Relaxed point defects in Si (Cmcm)

Each is one defect in a periodic cell, named by the atoms that it adds and removes. Nearby atoms may have rearranged, and its site needn't be the most stable one. Unless it was free, the lattice is the bulk crystal's, which may come from another functional.

One interstitial H atom (HSi60, charge +1), loosely relaxed in r2SCAN:
61
Lattice="0 10.7182 0 9.5765 5.3591 0 0 0 -12.6863" pbc="T T T"
Si 0.007 2.797 -12.114
Si 3.849 2.606 -11.985
Si 1.938 7.962 -12.019
Si 5.734 7.965 -11.983
Si 7.649 13.321 -12.018
Si 0.006 0.066 -11.556
Si 1.94 5.685 -11.552
Si 5.744 5.671 -11.559
Si 3.844 11.031 -11.559
Si 7.646 11.045 -11.552
H 0.008 1.6 -11.012
Si 3.835 4.597 -10.689
Si 7.604 4.55 -10.664
Si 0.002 4.685 -10.685
Si 1.978 9.908 -10.664
Si 5.744 9.956 -10.688
Si 3.829 4.587 -8.343
Si 7.656 4.58 -8.323
Si 1.92 9.94 -8.323
Si 5.743 9.946 -8.342
Si 9.574 9.947 -8.338
Si 1.914 5.661 -7.498
Si 5.739 5.664 -7.496
Si 9.575 5.661 -7.501
Si 3.833 11.024 -7.494
Si 7.656 11.021 -7.498
Si 0.002 2.591 -7.055
Si 3.834 2.595 -7.052
Si 5.748 7.952 -7.053
Si 1.919 7.946 -7.041
Si 7.664 13.306 -7.041
Si 1.914 2.753 -5.663
Si 0 8.112 -5.653
Si 3.833 8.111 -5.656
Si 7.66 8.113 -5.663
Si 5.743 13.47 -5.656
Si 1.921 5.04 -5.206
Si 5.75 5.04 -5.208
Si 0.005 10.401 -5.207
Si 3.838 10.399 -5.206
Si 7.67 10.399 -5.207
Si 0.006 6.119 -4.365
Si 3.836 6.117 -4.37
Si 7.663 6.121 -4.373
Si 1.921 11.48 -4.373
Si 5.753 11.476 -4.37
Si 0.004 6.126 -2.018
Si 3.839 6.128 -2.025
Si 7.645 6.129 -2.025
Si 1.936 11.489 -2.026
Si 5.749 11.486 -2.023
Si 1.92 5.069 -1.155
Si 5.738 5.05 -1.163
Si -0.001 10.436 -1.203
Si 3.839 10.412 -1.162
Si 7.659 10.424 -1.153
Si 1.971 2.761 -0.732
Si 0.006 8.127 -0.71
Si 3.848 8.12 -0.729
Si 7.616 8.116 -0.728
Si 5.744 13.478 -0.727

One interstitial H atom (HSi60, charge -1), relaxed in r2SCAN:
61
Lattice="0 10.7182 0 9.5765 5.3591 0 0 0 -12.6863" pbc="T T T"
Si 0.002 2.598 -11.989
Si 3.848 2.595 -12.004
Si 5.804 7.905 -12.034
Si 1.933 7.957 -11.982
Si 7.682 13.26 -11.982
Si 5.729 5.633 -11.561
Si 1.883 5.66 -11.538
Si 9.535 5.661 -11.539
Si 3.776 11.032 -11.537
Si 7.491 10.974 -11.449
Si 3.802 4.587 -10.704
Si 7.631 4.554 -10.708
Si 1.865 9.947 -10.7
Si 9.51 9.965 -10.715
Si 5.407 9.67 -10.55
H 4.2 8.747 -10.027
Si 0.01 4.578 -8.359
Si 7.668 4.585 -8.351
Si 1.929 9.933 -8.358
Si 3.841 4.583 -8.348
Si 5.781 9.946 -8.284
Si 0.014 0.297 -7.5
Si 1.921 5.65 -7.492
Si 5.752 5.665 -7.491
Si 3.84 11.005 -7.478
Si 7.691 11.026 -7.478
Si 0.003 2.59 -7.046
Si 3.837 2.584 -7.043
Si 1.923 7.946 -7.047
Si 5.751 7.956 -7.011
Si 7.677 13.315 -7.034
Si 1.916 2.747 -5.649
Si 0.011 8.108 -5.642
Si 3.825 8.101 -5.632
Si 7.67 8.102 -5.634
Si 5.749 13.46 -5.647
Si 1.917 5.039 -5.198
Si 5.752 5.036 -5.203
Si 0.013 10.401 -5.206
Si 3.829 10.399 -5.188
Si 7.681 10.399 -5.191
Si 7.671 6.103 -4.353
Si 0.007 6.119 -4.328
Si 3.831 6.105 -4.342
Si 1.917 11.478 -4.339
Si 5.755 11.465 -4.343
Si 3.819 6.106 -1.993
Si 7.664 6.111 -2.009
Si 1.905 11.475 -1.99
Si 5.743 11.464 -1.991
Si 9.56 11.48 -1.979
Si 5.74 5.027 -1.165
Si 1.896 5.041 -1.144
Si 3.816 10.399 -1.139
Si 7.641 10.421 -1.083
Si 9.565 15.755 -1.144
Si 1.921 2.75 -0.693
Si 0.021 8.109 -0.69
Si 3.854 8.101 -0.695
Si 7.701 8.113 -0.731
Si 5.775 13.461 -0.704

One interstitial H atom (HSi60, atomic moments summing to 0.3 μB), loosely relaxed in r2SCAN:
61
Lattice="0 10.7182 0 9.5765 5.3591 0 0 0 -12.6863" pbc="T T T"
Si 9.571 8.209 -12.118
Si 3.838 2.605 -11.987
Si 1.967 7.952 -12.028
Si 5.742 7.964 -11.994
Si 7.634 13.327 -12.021
Si 1.946 5.688 -11.558
Si 5.746 5.672 -11.55
Si 3.831 11.028 -11.554
Si 7.629 11.06 -11.558
Si 0.007 0.034 -11.491
H 0.022 1.582 -11.068
Si 7.587 4.519 -10.657
Si 3.832 4.593 -10.695
Si 1.982 9.865 -10.659
Si 5.733 9.95 -10.698
Si 9.567 10.082 -10.702
Si 5.743 9.942 -8.351
Si 9.574 9.946 -8.357
Si 3.833 4.583 -8.348
Si 7.658 4.568 -8.325
Si 1.924 9.927 -8.327
Si 0.003 0.299 -7.51
Si 1.914 5.654 -7.502
Si 5.745 5.659 -7.497
Si 3.833 11.018 -7.494
Si 7.658 11.014 -7.5
Si 0.004 2.591 -7.061
Si 3.832 2.593 -7.052
Si 5.752 7.951 -7.055
Si 1.919 7.941 -7.04
Si 7.662 13.3 -7.038
Si 1.912 2.749 -5.659
Si 3.834 8.108 -5.658
Si 7.662 8.11 -5.662
Si 5.74 13.468 -5.654
Si 9.575 13.469 -5.652
Si 1.916 5.039 -5.208
Si 5.749 5.041 -5.207
Si 0.002 10.404 -5.212
Si 3.832 10.399 -5.205
Si 7.666 10.398 -5.207
Si 0.003 6.119 -4.36
Si 3.832 6.117 -4.371
Si 7.663 6.121 -4.361
Si 1.916 11.478 -4.36
Si 5.747 11.475 -4.367
Si 0.015 6.132 -2.012
Si 3.845 6.137 -2.027
Si 7.661 6.132 -2.008
Si 1.93 11.493 -2.01
Si 5.753 11.507 -2.023
Si 1.93 5.07 -1.16
Si 5.741 5.059 -1.16
Si 0.003 10.437 -1.15
Si 3.842 10.424 -1.165
Si 7.658 10.434 -1.162
Si 1.958 2.775 -0.732
Si 0.013 8.123 -0.696
Si 3.861 8.129 -0.747
Si 7.626 8.133 -0.735
Si 5.737 13.49 -0.728
